Relaxed structures from a DFT study of these cases:
- dicarbonyl(cyclopentadienyl)(ethyl)ruthenium adsorbed on amorphous TiO2 with 4.1 OH per nm²
- the reaction O-H* + RuCpEt(CO)2 → O-Ru(C5H5)(CO)2* + C2H6 (RuCpEt(CO)2 = dicarbonyl(cyclopentadienyl)(ethyl)ruthenium) on amorphous TiO2 with 4.1 OH per nm²
- the reaction O-H* + RuCpEt(CO)2 → O-RuEt(CO)2* + CpH (RuCpEt(CO)2 = dicarbonyl(cyclopentadienyl)(ethyl)ruthenium) on amorphous TiO2 with 4.1 OH per nm²
- the reaction RuCpEt(CO)2 → Ru(C5H5)Et(CO)* + CO (RuCpEt(CO)2 = dicarbonyl(cyclopentadienyl)(ethyl)ruthenium) on amorphous TiO2 with 4.1 OH per nm²

They can include metastable forms and reference structures, such as a clean host or a free molecule. Learned potentials proposed many of the starting structures, and made any amorphous part.

A slab (C9H16O77RuTi36), relaxed in r2SCAN+rVV10 with the first 47 atoms held:
139
Lattice="13 0 0 -6.5 11.2583 0 0 0 32.5" pbc="T T F"
O 7.145 3.862 6
O -3.152 5.491 6.403
O 4.19 3.112 6.476
O 3.922 0.177 6.751
Ti 8.773 4.061 6.781
O -2.293 8.465 6.923
O 9.6 2.466 7.042
Ti 5.65 3.967 7.07
Ti -2.344 6.75 7.476
Ti 3.905 1.723 7.724
O 5.365 5.664 7.66
Ti -2.189 10.043 7.885
O -0.652 6.258 7.987
Ti 9.406 1.253 8.396
O 8.118 4.448 8.43
O 4.618 8.38 8.356
O 4.009 11.092 8.418
O 5.609 2.754 8.466
O 7.615 0.843 8.588
O 2.293 1.978 8.579
O -0.467 9.516 8.633
O -3.709 9.711 8.83
Ti 5.281 6.845 9.042
O 4.681 0.531 9.054
O -3.212 6.684 9.059
O 7.301 7.459 9.077
O 1.489 4.777 9.332
O 6.505 10.214 9.358
Ti 4.756 9.804 9.48
Ti 6.247 1.338 9.596
Ti 8.244 5.801 9.605
Ti 0.102 5.889 9.558
Ti -5.104 9.102 9.731
O 9.808 2.031 9.946
O 3.756 6.204 9.909
Ti 1.299 1.832 10.098
Ti 0.307 9.35 10.187
O 2.165 9.78 10.227
O -0.526 1.768 10.281
O 6.402 5.481 10.282
O 0.693 7.411 10.531
Ti 2.87 4.807 10.566
O -1.097 5.112 10.661
O 4.293 3.589 10.766
O 5.373 8.192 10.752
O -0.17 11.157 10.923
O 1.778 0.325 10.963
O 6.787 2.579 11.06
Ti 10.991 1.424 11.196
O 8.902 5.043 11.155
O 1.801 3.091 11.33
O -1.362 8.973 11.336
O 4.394 10.724 11.274
Ti 5.809 4.259 11.445
O -4.431 8.732 11.433
Ti -2.452 4.944 11.834
Ti 2.666 10.137 11.958
O 1.964 5.511 12.114
O 8.764 0.712 12.164
O 10.689 3.053 12.152
Ti 1.521 7.305 12.294
Ti -2.88 8.561 12.302
O 4.693 5.587 12.372
Ti 5.094 7.499 12.367
O 3.136 8.125 12.359
O 0.943 9.345 12.431
O -2.44 6.764 12.52
Ti 2.163 0.091 12.731
Ti 7.446 1.854 12.672
Ti -0.745 10.407 12.66
O -2.705 10.551 12.758
O 6.825 6.975 12.982
O 11.941 1.2 13.059
Ti 1.885 3.431 13.202
O 6.348 3.889 13.311
O 6.223 0.787 13.443
O 2.191 1.67 13.535
O 5.494 8.964 13.471
O -5.574 10.36 13.628
O -2.169 4.759 13.78
O 0.467 6.905 13.841
Ti -1.439 2.994 13.875
H 0.173 5.983 13.925
Ti 5.44 10.815 13.894
O 0.283 3.663 13.965
O -3.736 8.199 14.048
Ti 7.338 8.355 14.004
O 3.535 10.492 14.003
O 8.385 2.597 14.121
O 3.264 4.031 14.241
Ti 4.797 4.955 14.202
O -1.021 9.352 14.174
Ti -2.899 6.435 14.425
O 4.412 6.692 14.674
H 7.113 0.316 14.953
O 8.561 5.595 15.005
Ti 7.514 4.145 15.055
O 1.538 8.774 15.318
O 10.778 2.426 15.366
Ti -0.263 8.244 15.358
O 7.898 0.288 15.529
H 4.085 1.473 15.538
O -1.606 6.87 15.524
Ti 2.759 10.014 15.62
O 5.794 11.2 15.615
O 5.894 4.643 15.684
O 6.806 8.051 15.686
Ti 9.066 1.844 15.784
H -2.939 10.118 15.857
H -6.33 11.125 16.031
C 3.298 1.057 16.149
Ti 5.078 7.57 16.148
C -3.467 10.935 16.328
O 4.06 9.013 16.434
O 8.18 3.175 16.531
O 9.842 0.339 16.81
H 10.813 0.318 16.852
C 2.385 1.804 16.934
H 2.331 2.881 16.99
O -0.586 8.917 16.994
H 5.956 0.641 17.092
C -4.578 10.821 17.234
C 1.526 0.875 17.608
H 5.408 5.664 17.563
O 5.031 6.553 17.628
H -5.015 9.896 17.582
H 5.575 2.257 17.718
H -1.027 8.583 17.781
C 5.669 1.2 17.985
H 0.725 1.13 18.285
Ru 3.663 0.535 18.357
H 7.675 1.436 18.749
C 6.715 1.011 19.064
C -2.185 10.31 19.227
H 0.385 11.213 19.279
O -1.828 9.327 19.721
C 3.684 1.516 19.928
H 6.441 1.503 20
O 3.671 2.136 20.897

A slab (C9H16O77RuTi36), relaxed in r2SCAN+rVV10 with the first 47 atoms held:
139
Lattice="13 0 0 -6.5 11.2583 0 0 0 32.5" pbc="T T F"
O 7.145 3.862 6
O -3.152 5.491 6.403
O 4.19 3.112 6.476
O 3.922 0.177 6.751
Ti 8.773 4.061 6.781
O -2.293 8.465 6.923
O 9.6 2.466 7.042
Ti 5.65 3.967 7.07
Ti -2.344 6.75 7.476
Ti 3.905 1.723 7.724
O 5.365 5.664 7.66
Ti -2.189 10.043 7.885
O -0.652 6.258 7.987
Ti 9.406 1.253 8.396
O 8.118 4.448 8.43
O 4.618 8.38 8.356
O 4.009 11.092 8.418
O 5.609 2.754 8.466
O 7.615 0.843 8.588
O 2.293 1.978 8.579
O -0.467 9.516 8.633
O -3.709 9.711 8.83
Ti 5.281 6.845 9.042
O 4.681 0.531 9.054
O -3.212 6.684 9.059
O 7.301 7.459 9.077
O 1.489 4.777 9.332
O 6.505 10.214 9.358
Ti 4.756 9.804 9.48
Ti 6.247 1.338 9.596
Ti 8.244 5.801 9.605
Ti 0.102 5.889 9.558
Ti -5.104 9.102 9.731
O 9.808 2.031 9.946
O 3.756 6.204 9.909
Ti 1.299 1.832 10.098
Ti 0.307 9.35 10.187
O 2.165 9.78 10.227
O -0.526 1.768 10.281
O 6.402 5.481 10.282
O 0.693 7.411 10.531
Ti 2.87 4.807 10.566
O -1.097 5.112 10.661
O 4.293 3.589 10.766
O 5.373 8.192 10.752
O -0.17 11.157 10.923
O 1.778 0.325 10.963
O 6.787 2.583 11.061
Ti 10.99 1.426 11.197
O 8.903 5.045 11.156
O 1.805 3.082 11.34
O -1.359 8.973 11.349
O 4.39 10.728 11.267
Ti 5.807 4.26 11.445
O -4.443 8.721 11.433
Ti -2.45 4.941 11.835
Ti 2.668 10.141 11.957
O 1.962 5.515 12.104
O 8.766 0.714 12.165
O 10.685 3.051 12.159
Ti 1.529 7.306 12.286
O 3.139 8.132 12.348
Ti -2.89 8.557 12.295
O 4.683 5.603 12.352
Ti 5.088 7.512 12.367
O 0.945 9.339 12.433
O -2.434 6.765 12.516
Ti 2.179 0.104 12.735
Ti 7.441 1.847 12.67
Ti -0.737 10.394 12.677
O -2.704 10.533 12.776
O 6.816 6.972 12.988
O 11.949 1.203 13.062
Ti 1.891 3.42 13.212
O 6.322 3.906 13.315
O 6.215 0.785 13.434
O 5.513 8.995 13.441
O 2.237 1.667 13.581
O -5.548 10.368 13.63
O -2.159 4.763 13.778
O 0.491 6.885 13.847
Ti -1.441 2.996 13.882
O 0.286 3.664 13.95
H 0.206 5.959 13.93
Ti 5.456 10.827 13.905
O -3.732 8.199 14.042
Ti 7.344 8.357 13.99
O 3.54 10.501 14.001
O 8.356 2.607 14.118
O 3.254 4.073 14.238
Ti 4.786 5.001 14.18
O -0.976 9.38 14.228
Ti -2.889 6.44 14.421
O 4.381 6.742 14.634
H 7.081 0.314 14.999
Ti 7.496 4.174 15.044
O 8.576 5.598 15.002
H 3.951 2.009 15.263
O 10.741 2.422 15.349
Ti -0.204 8.207 15.343
O 1.57 8.791 15.308
O 7.883 0.293 15.55
O -1.596 6.877 15.515
Ti 2.783 10.041 15.621
O 5.812 11.202 15.622
O 5.905 4.767 15.66
O 6.782 8.054 15.662
Ti 9.03 1.863 15.787
H -1.79 10.813 16.016
Ti 5.064 7.568 16.137
H 6.528 10.77 16.121
C 4.308 1.73 16.242
H -4.59 10.498 16.165
O 4.081 9.03 16.435
O 8.13 3.193 16.525
C 4.718 0.435 16.64
O 9.829 0.367 16.818
H 10.798 0.386 16.885
O 0.442 2.6 17.114
O -0.443 8.714 17.078
H -2.868 9.141 17.307
C -4.576 10.459 17.262
C 1.357 1.968 17.416
C 4.442 2.6 17.375
H 4.202 3.651 17.396
H -4.416 8.3 17.401
H 5.484 5.715 17.565
O 5.019 6.56 17.631
H -1.078 8.239 17.625
H -5.608 10.443 17.633
C -3.873 9.194 17.725
Ru 2.88 1.026 17.883
C 5.096 0.481 18.008
C 4.931 1.832 18.457
H -1.015 10.912 18.58
H -3.789 9.157 18.814
H 5.141 2.198 19.45
C 2.204 0.687 19.572
O 1.796 0.48 20.628

A slab (C9H16O77RuTi36), relaxed in r2SCAN+rVV10 with the first 47 atoms held:
139
Lattice="13 0 0 -6.5 11.2583 0 0 0 32.5" pbc="T T F"
O 7.145 3.862 6
O -3.152 5.491 6.403
O 4.19 3.112 6.476
O 3.922 0.177 6.751
Ti 8.773 4.061 6.781
O -2.293 8.465 6.923
O 9.6 2.466 7.042
Ti 5.65 3.967 7.07
Ti -2.344 6.75 7.476
Ti 3.905 1.723 7.724
O 5.365 5.664 7.66
Ti -2.189 10.043 7.885
O -0.652 6.258 7.987
Ti 9.406 1.253 8.396
O 8.118 4.448 8.43
O 4.618 8.38 8.356
O 4.009 11.092 8.418
O 5.609 2.754 8.466
O 7.615 0.843 8.588
O 2.293 1.978 8.579
O -0.467 9.516 8.633
O -3.709 9.711 8.83
Ti 5.281 6.845 9.042
O 4.681 0.531 9.054
O -3.212 6.684 9.059
O 7.301 7.459 9.077
O 1.489 4.777 9.332
O 6.505 10.214 9.358
Ti 4.756 9.804 9.48
Ti 6.247 1.338 9.596
Ti 8.244 5.801 9.605
Ti 0.102 5.889 9.558
Ti -5.104 9.102 9.731
O 9.808 2.031 9.946
O 3.756 6.204 9.909
Ti 1.299 1.832 10.098
Ti 0.307 9.35 10.187
O 2.165 9.78 10.227
O -0.526 1.768 10.281
O 6.402 5.481 10.282
O 0.693 7.411 10.531
Ti 2.87 4.807 10.566
O -1.097 5.112 10.661
O 4.293 3.589 10.766
O 5.373 8.192 10.752
O -0.17 11.157 10.923
O 1.778 0.325 10.963
O 6.79 2.581 11.061
Ti 10.989 1.423 11.197
O 8.905 5.047 11.157
O 1.806 3.082 11.341
O -1.361 8.976 11.336
O 4.391 10.726 11.267
Ti 5.809 4.258 11.443
O -4.432 8.722 11.431
Ti -2.448 4.944 11.836
Ti 2.668 10.137 11.96
O 1.958 5.515 12.105
O 8.772 0.716 12.165
O 10.691 3.052 12.156
Ti 1.522 7.306 12.292
Ti -2.881 8.562 12.3
O 4.682 5.599 12.351
Ti 5.085 7.511 12.366
O 3.135 8.131 12.35
O 0.945 9.348 12.437
O -2.426 6.767 12.518
Ti 2.168 0.102 12.739
Ti 7.452 1.851 12.669
Ti -0.743 10.406 12.66
O -2.708 10.55 12.758
O 6.814 6.971 12.982
O 11.932 1.192 13.076
Ti 1.886 3.419 13.21
O 6.325 3.901 13.315
O 6.228 0.784 13.437
O 5.51 8.988 13.448
O 2.231 1.668 13.586
O -5.551 10.362 13.642
O -2.159 4.762 13.78
Ti -1.446 2.994 13.881
O 0.494 6.92 13.857
Ti 5.447 10.815 13.919
O 0.279 3.654 13.951
H 0.22 5.993 13.955
O -3.734 8.193 14.043
Ti 7.342 8.348 13.997
O 3.525 10.474 14.005
O 8.377 2.618 14.111
O 3.247 4.077 14.236
Ti 4.783 4.999 14.177
O -1.016 9.348 14.173
Ti -2.883 6.441 14.421
O 4.366 6.737 14.627
H 7.107 0.338 14.949
Ti 7.499 4.179 15.037
O 8.583 5.597 14.995
H 3.71 2.041 15.448
O 10.759 2.426 15.37
Ti -0.271 8.258 15.378
O 1.511 8.804 15.426
O 7.897 0.308 15.52
O -1.599 6.876 15.535
Ti 2.773 10.034 15.636
O 5.792 11.186 15.638
O 5.914 4.789 15.651
O 6.775 8.012 15.659
Ti 9.038 1.869 15.782
Ti 5.056 7.548 16.136
H 6.458 10.723 16.18
H -1.43 11.078 16.158
C 4.265 1.902 16.362
O 4.078 9.019 16.429
H 0.654 2.023 16.55
O 8.127 3.192 16.519
H 1.764 3.386 16.554
C 4.998 0.73 16.731
O 9.815 0.358 16.826
H 10.784 0.363 16.895
O -0.67 8.936 17.02
C 1.033 2.846 17.161
O -5.138 10.235 17.243
H 0.192 3.53 17.338
C 4.416 2.849 17.412
H 3.958 3.825 17.451
H -1.469 8.691 17.497
H 5.448 5.689 17.554
O 4.971 6.528 17.623
C -4.382 11.029 17.634
C 5.588 0.952 17.997
Ru 3.302 1.027 18.223
C 5.221 2.271 18.424
H 6.204 0.249 18.536
C 1.618 2.359 18.476
H 0.849 1.87 19.073
H 2.001 3.193 19.069
H 5.517 2.745 19.347
C 3.043 0.476 19.978
O 2.899 0.137 21.067

A slab (C9H16O77RuTi36), relaxed in r2SCAN+rVV10 with the first 47 atoms held:
139
Lattice="13 0 0 -6.5 11.2583 0 0 0 32.5" pbc="T T F"
O 7.145 3.862 6
O -3.152 5.491 6.403
O 4.19 3.112 6.476
O 3.922 0.177 6.751
Ti 8.773 4.061 6.781
O -2.293 8.465 6.923
O 9.6 2.466 7.042
Ti 5.65 3.967 7.07
Ti -2.344 6.75 7.476
Ti 3.905 1.723 7.724
O 5.365 5.664 7.66
Ti -2.189 10.043 7.885
O -0.652 6.258 7.987
Ti 9.406 1.253 8.396
O 8.118 4.448 8.43
O 4.618 8.38 8.356
O 4.009 11.092 8.418
O 5.609 2.754 8.466
O 7.615 0.843 8.588
O 2.293 1.978 8.579
O -0.467 9.516 8.633
O -3.709 9.711 8.83
Ti 5.281 6.845 9.042
O 4.681 0.531 9.054
O -3.212 6.684 9.059
O 7.301 7.459 9.077
O 1.489 4.777 9.332
O 6.505 10.214 9.358
Ti 4.756 9.804 9.48
Ti 6.247 1.338 9.596
Ti 8.244 5.801 9.605
Ti 0.102 5.889 9.558
Ti -5.104 9.102 9.731
O 9.808 2.031 9.946
O 3.756 6.204 9.909
Ti 1.299 1.832 10.098
Ti 0.307 9.35 10.187
O 2.165 9.78 10.227
O -0.526 1.768 10.281
O 6.402 5.481 10.282
O 0.693 7.411 10.531
Ti 2.87 4.807 10.566
O -1.097 5.112 10.661
O 4.293 3.589 10.766
O 5.373 8.192 10.752
O -0.17 11.157 10.923
O 1.778 0.325 10.963
O 6.78 2.569 11.081
Ti 10.988 1.43 11.197
O 8.9 5.035 11.153
O 1.806 3.082 11.341
O -1.393 8.986 11.269
O 4.389 10.73 11.274
Ti 5.809 4.256 11.443
O -4.393 8.76 11.431
Ti -2.456 4.958 11.838
Ti 2.666 10.128 11.952
O 10.703 3.06 12.148
O 1.965 5.517 12.099
O 8.773 0.722 12.159
Ti 1.507 7.299 12.29
Ti -2.835 8.582 12.333
O 4.684 5.596 12.355
Ti 5.064 7.511 12.361
O 3.126 8.141 12.361
O 0.932 9.344 12.41
O -2.463 6.766 12.527
Ti -0.743 10.395 12.647
Ti 2.154 0.096 12.735
Ti 7.455 1.832 12.686
O -2.7 10.613 12.745
O 6.783 6.994 13.014
O 11.937 1.198 13.087
Ti 1.867 3.405 13.204
O 6.321 3.904 13.32
O 5.457 9.01 13.438
O 6.266 0.727 13.478
O 2.155 1.659 13.601
O -5.578 10.354 13.63
O -2.232 4.752 13.796
O 0.459 6.882 13.809
Ti -1.455 3.019 13.88
O -1.163 9.105 13.946
Ti 5.417 10.819 13.909
O 0.264 3.698 13.951
H 0.276 5.939 13.959
Ti 7.308 8.375 14.02
O 3.493 10.526 14.02
O 8.374 2.611 14.132
O -3.802 8.191 14.063
O 3.247 4.046 14.216
Ti 4.775 4.972 14.181
Ti -2.959 6.442 14.429
O 4.367 6.715 14.644
H 7.072 0.386 15.049
O 8.487 5.623 15.01
Ti 7.47 4.162 15.055
O 1.367 8.991 15.239
Ti -0.346 8.24 15.334
O 10.797 2.406 15.372
O 7.856 0.382 15.628
O -1.706 6.882 15.56
Ti 2.69 10.092 15.622
O 5.845 4.662 15.684
O 6.681 8.174 15.71
O 5.777 11.082 15.678
Ti 9.059 1.9 15.813
Ti 4.972 7.58 16.142
H 6.222 10.331 16.105
H 2.774 3.068 16.202
O 8.145 3.221 16.538
O 3.905 8.979 16.456
H 0.617 1.51 16.585
O 0.869 6.716 16.62
O 9.836 0.382 16.832
H 10.808 0.357 16.836
O -0.859 9.174 16.801
C 2.328 2.822 17.154
C 0.819 5.688 17.17
H -1.703 9.014 17.233
C 1.194 2.003 17.353
H 5.379 5.647 17.41
O 4.951 6.5 17.588
O -2.301 4.272 17.83
C -1.156 4.214 17.914
Ru 0.689 4.126 18.089
C 2.784 3.282 18.43
H 3.635 3.921 18.609
C 0.941 1.947 18.764
H 0.146 1.398 19.246
C 1.931 2.72 19.418
H 2.086 6.744 19.489
H -0.345 6.08 19.689
C 0.451 5.353 19.853
C 1.73 6.06 20.262
H 1.998 2.89 20.481
H 2.544 5.365 20.473
H 0.106 4.668 20.631
H 1.566 6.651 21.171

A slab (C9H16O77RuTi36), relaxed in r2SCAN+rVV10 with the first 47 atoms held:
139
Lattice="13 0 0 -6.5 11.2583 0 0 0 32.5" pbc="T T F"
O 7.145 3.862 6
O -3.152 5.491 6.403
O 4.19 3.112 6.476
O 3.922 0.177 6.751
Ti 8.773 4.061 6.781
O -2.293 8.465 6.923
O 9.6 2.466 7.042
Ti 5.65 3.967 7.07
Ti -2.344 6.75 7.476
Ti 3.905 1.723 7.724
O 5.365 5.664 7.66
Ti -2.189 10.043 7.885
O -0.652 6.258 7.987
Ti 9.406 1.253 8.396
O 8.118 4.448 8.43
O 4.618 8.38 8.356
O 4.009 11.092 8.418
O 5.609 2.754 8.466
O 7.615 0.843 8.588
O 2.293 1.978 8.579
O -0.467 9.516 8.633
O -3.709 9.711 8.83
Ti 5.281 6.845 9.042
O 4.681 0.531 9.054
O -3.212 6.684 9.059
O 7.301 7.459 9.077
O 1.489 4.777 9.332
O 6.505 10.214 9.358
Ti 4.756 9.804 9.48
Ti 6.247 1.338 9.596
Ti 8.244 5.801 9.605
Ti 0.102 5.889 9.558
Ti -5.104 9.102 9.731
O 9.808 2.031 9.946
O 3.756 6.204 9.909
Ti 1.299 1.832 10.098
Ti 0.307 9.35 10.187
O 2.165 9.78 10.227
O -0.526 1.768 10.281
O 6.402 5.481 10.282
O 0.693 7.411 10.531
Ti 2.87 4.807 10.566
O -1.097 5.112 10.661
O 4.293 3.589 10.766
O 5.373 8.192 10.752
O -0.17 11.157 10.923
O 1.778 0.325 10.963
O 6.778 2.568 11.082
Ti 10.988 1.426 11.195
O 8.897 5.033 11.153
O 1.809 3.083 11.339
O -1.391 8.985 11.27
O 4.388 10.727 11.273
Ti 5.808 4.258 11.446
O -4.395 8.763 11.431
Ti -2.459 4.959 11.834
Ti 2.666 10.126 11.952
O 10.699 3.06 12.141
O 1.968 5.513 12.104
O 8.771 0.719 12.159
Ti 1.507 7.299 12.289
Ti -2.836 8.584 12.329
O 4.685 5.59 12.366
Ti 5.069 7.508 12.362
O 3.127 8.139 12.365
O 0.933 9.341 12.41
O -2.466 6.767 12.522
Ti 2.156 0.101 12.734
Ti 7.452 1.828 12.685
Ti -0.742 10.392 12.65
O -2.699 10.613 12.744
O 6.79 6.999 13.002
O 11.934 1.198 13.079
Ti 1.875 3.418 13.203
O 6.327 3.9 13.323
O 5.457 9.01 13.44
O 6.267 0.724 13.481
O 2.158 1.668 13.592
O -5.579 10.362 13.631
O -2.237 4.751 13.792
O 0.448 6.879 13.8
Ti -1.456 3.019 13.866
O 0.263 3.7 13.941
H 0.27 5.936 13.95
Ti 5.419 10.822 13.91
Ti 7.311 8.382 14.012
O -1.159 9.111 13.953
O 3.495 10.533 14.024
O 8.372 2.6 14.137
O -3.798 8.196 14.057
O 3.239 4.049 14.242
Ti 4.777 4.959 14.195
Ti -2.966 6.444 14.421
O 4.391 6.704 14.658
O 8.48 5.626 15.005
H 7.069 0.379 15.07
Ti 7.478 4.154 15.059
O 1.37 8.978 15.235
Ti -0.342 8.229 15.335
O 10.807 2.405 15.364
O 7.854 0.375 15.647
O -1.718 6.884 15.553
Ti 2.69 10.084 15.622
O 5.852 4.631 15.695
O 6.703 8.176 15.702
O 5.789 11.122 15.671
Ti 9.071 1.889 15.806
H 0.924 2.369 15.999
Ti 4.995 7.589 16.145
H 6.302 10.431 16.117
O 3.915 8.984 16.446
O 8.197 3.23 16.546
O 0.868 6.671 16.581
H 10.836 0.327 16.763
O 9.863 0.377 16.816
O -0.84 9.146 16.816
C 1.119 2.446 17.057
H 3.159 3.367 17.135
H -1.812 4.023 17.156
C 0.726 5.724 17.249
H -1.674 8.984 17.267
H 5.393 5.656 17.453
O 4.994 6.527 17.598
C 2.311 2.956 17.664
H -0.726 1.594 17.955
C 0.262 2.002 18.094
C -1.594 4.469 18.128
H -1.858 5.524 18.063
Ru 0.553 4.275 18.333
C 2.176 2.836 19.066
H 9.54 3.915 19.052
C 10.615 3.8 19.236
C 0.894 2.25 19.338
H 10.813 2.728 19.311
H 2.904 3.133 19.803
C 0.403 5.407 19.792
H -2.173 4.238 20.214
H 0.496 2.015 20.313
O 0.317 6.1 20.705

A slab (H6O75Ti36), relaxed in r2SCAN+rVV10 with the first 47 atoms held:
117
Lattice="13 0 0 -6.5 11.2583 0 0 0 32.5" pbc="T T F"
O 7.145 3.862 6
O -3.152 5.491 6.403
O 4.19 3.112 6.476
O 3.922 0.177 6.751
Ti 8.773 4.061 6.781
O -2.293 8.465 6.923
O 9.6 2.466 7.042
Ti 5.65 3.967 7.07
Ti -2.344 6.75 7.476
Ti 3.905 1.723 7.724
O 5.365 5.664 7.66
Ti -2.189 10.043 7.885
O -0.652 6.258 7.987
Ti 9.406 1.253 8.396
O 8.118 4.448 8.43
O 4.618 8.38 8.356
O 4.009 11.092 8.418
O 5.609 2.754 8.466
O 7.615 0.843 8.588
O 2.293 1.978 8.579
O -0.467 9.516 8.633
O -3.709 9.711 8.83
Ti 5.281 6.845 9.042
O 4.681 0.531 9.054
O -3.212 6.684 9.059
O 7.301 7.459 9.077
O 1.489 4.777 9.332
O 6.505 10.214 9.358
Ti 4.756 9.804 9.48
Ti 6.247 1.338 9.596
Ti 8.244 5.801 9.605
Ti 0.102 5.889 9.558
Ti -5.104 9.102 9.731
O 9.808 2.031 9.946
O 3.756 6.204 9.909
Ti 1.299 1.832 10.098
Ti 0.307 9.35 10.187
O 2.165 9.78 10.227
O -0.526 1.768 10.281
O 6.402 5.481 10.282
O 0.693 7.411 10.531
Ti 2.87 4.807 10.566
O -1.097 5.112 10.661
O 4.293 3.589 10.766
O 5.373 8.192 10.752
O -0.17 11.157 10.923
O 1.778 0.325 10.963
O 6.782 2.571 11.072
Ti 10.989 1.424 11.196
O 8.904 5.041 11.156
O 1.807 3.08 11.344
O -1.384 8.983 11.273
O 4.387 10.725 11.275
Ti 5.808 4.258 11.445
O -4.394 8.746 11.431
Ti -2.452 4.95 11.837
Ti 2.66 10.133 11.96
O 10.704 3.055 12.148
O 1.959 5.519 12.1
O 8.766 0.722 12.161
Ti 1.509 7.298 12.298
Ti -2.835 8.577 12.323
O 4.687 5.589 12.365
Ti 5.072 7.503 12.361
O 3.125 8.129 12.359
O 0.932 9.355 12.428
O -2.437 6.765 12.529
Ti -0.753 10.428 12.623
Ti 2.149 0.09 12.731
Ti 7.453 1.849 12.684
O -2.701 10.612 12.714
O 6.799 6.987 12.993
O 11.915 1.183 13.088
Ti 1.875 3.395 13.216
O 6.338 3.895 13.316
O 6.249 0.752 13.462
O 5.459 8.986 13.454
O 2.166 1.648 13.592
O -5.582 10.343 13.619
O -2.216 4.748 13.792
Ti -1.454 2.999 13.883
O 0.495 6.904 13.859
Ti 5.407 10.802 13.915
O 0.261 3.672 13.951
H 0.251 5.971 13.976
Ti 7.327 8.367 14.003
O -1.164 9.169 13.963
O 3.476 10.485 14.02
O 8.381 2.606 14.131
O -3.771 8.184 14.059
O 3.255 4.037 14.219
Ti 4.783 4.958 14.193
Ti -2.921 6.437 14.427
O 4.385 6.698 14.661
H 7.074 0.366 15.017
O 8.53 5.621 15.01
Ti 7.497 4.163 15.056
Ti -0.382 8.289 15.318
O 10.783 2.405 15.379
O 1.394 8.863 15.406
O -1.628 6.858 15.545
O 7.86 0.34 15.59
Ti 2.702 10.044 15.642
O 5.883 4.673 15.681
O 6.739 8.144 15.693
O 5.783 11.11 15.66
Ti 9.057 1.869 15.802
Ti 5.03 7.568 16.142
H 6.27 10.414 16.127
O 3.987 8.995 16.434
O 8.176 3.209 16.537
O 9.821 0.347 16.828
O -0.895 9.14 16.832
H 10.792 0.33 16.872
H -1.709 8.951 17.307
H 5.373 5.661 17.547
O 5.02 6.558 17.627

A slab (C8H16O76RuTi36), relaxed in r2SCAN+rVV10 with the first 47 atoms held:
137
Lattice="13 0 0 -6.5 11.2583 0 0 0 32.5" pbc="T T F"
O 7.145 3.862 6
O -3.152 5.491 6.403
O 4.19 3.112 6.476
O 3.922 0.177 6.751
Ti 8.773 4.061 6.781
O -2.293 8.465 6.923
O 9.6 2.466 7.042
Ti 5.65 3.967 7.07
Ti -2.344 6.75 7.476
Ti 3.905 1.723 7.724
O 5.365 5.664 7.66
Ti -2.189 10.043 7.885
O -0.652 6.258 7.987
Ti 9.406 1.253 8.396
O 8.118 4.448 8.43
O 4.618 8.38 8.356
O 4.009 11.092 8.418
O 5.609 2.754 8.466
O 7.615 0.843 8.588
O 2.293 1.978 8.579
O -0.467 9.516 8.633
O -3.709 9.711 8.83
Ti 5.281 6.845 9.042
O 4.681 0.531 9.054
O -3.212 6.684 9.059
O 7.301 7.459 9.077
O 1.489 4.777 9.332
O 6.505 10.214 9.358
Ti 4.756 9.804 9.48
Ti 6.247 1.338 9.596
Ti 8.244 5.801 9.605
Ti 0.102 5.889 9.558
Ti -5.104 9.102 9.731
O 9.808 2.031 9.946
O 3.756 6.204 9.909
Ti 1.299 1.832 10.098
Ti 0.307 9.35 10.187
O 2.165 9.78 10.227
O -0.526 1.768 10.281
O 6.402 5.481 10.282
O 0.693 7.411 10.531
Ti 2.87 4.807 10.566
O -1.097 5.112 10.661
O 4.293 3.589 10.766
O 5.373 8.192 10.752
O -0.17 11.157 10.923
O 1.778 0.325 10.963
O 6.788 2.577 11.065
Ti 10.989 1.418 11.196
O 8.9 5.043 11.156
O 1.807 3.084 11.339
O -1.356 8.967 11.323
O 4.389 10.718 11.273
Ti 5.808 4.26 11.446
O -4.423 8.719 11.425
Ti -2.452 4.939 11.832
Ti 2.666 10.136 11.962
O 10.702 3.05 12.143
O 1.956 5.521 12.108
O 8.774 0.716 12.171
Ti 1.52 7.305 12.293
Ti -2.87 8.557 12.293
O 4.687 5.589 12.369
Ti 5.086 7.501 12.365
O 3.133 8.128 12.359
O 0.943 9.352 12.444
O -2.423 6.76 12.521
Ti -0.744 10.416 12.639
Ti 2.158 0.088 12.732
Ti 7.458 1.86 12.677
O -2.705 10.552 12.736
O 6.818 6.972 12.974
O 11.919 1.183 13.078
Ti 1.882 3.404 13.213
O 6.344 3.894 13.312
O 6.238 0.785 13.442
O 5.483 8.961 13.48
O 2.177 1.651 13.573
O -5.58 10.343 13.608
O -2.201 4.745 13.776
Ti -1.439 2.991 13.873
O 0.496 6.948 13.877
Ti 5.43 10.806 13.932
O 0.274 3.671 13.955
H 0.234 6.019 13.99
O -3.738 8.19 14.037
Ti 7.334 8.346 13.996
O 3.518 10.473 14.042
O 8.398 2.621 14.119
O 3.26 4.033 14.226
Ti 4.788 4.957 14.2
O -1.046 9.335 14.156
Ti -2.904 6.424 14.417
O 4.399 6.694 14.673
H 7.106 0.354 14.981
O 8.544 5.618 15
Ti 7.507 4.161 15.051
H -3.208 10.138 15.171
O 10.793 2.44 15.377
Ti -0.325 8.26 15.357
O 7.902 0.34 15.541
H 4.65 1.173 15.483
O -1.603 6.825 15.528
O 1.42 8.854 15.522
O 5.869 11.191 15.64
O 5.888 4.651 15.682
O 6.8 8.049 15.68
Ti 2.743 10.046 15.68
Ti 9.075 1.878 15.787
C -3.323 10.828 15.993
H -6.238 11.073 16.011
Ti 5.071 7.574 16.142
C 3.951 0.749 16.189
O 4.047 9.018 16.435
O 8.179 3.205 16.53
H 10.852 0.348 16.836
O 9.879 0.367 16.796
O -0.957 8.861 17.046
C -4.199 10.641 17.09
H -4.86 9.799 17.243
C 3.609 1.271 17.474
H 5.408 5.667 17.545
H -1.394 8.14 17.514
H 6.574 0.899 17.648
O 5.031 6.555 17.619
H 4.002 2.169 17.925
H 1.163 9.87 17.932
Ru -2.017 10.572 17.871
C 2.614 0.414 18.043
C 6.307 0.23 18.471
C 0.942 10.529 18.778
H 2.136 0.559 19
H 1.862 11.067 19.03
H 6.111 0.856 19.345
C -2.078 9.891 19.57
H 0.703 9.874 19.619
O -2.175 9.518 20.662
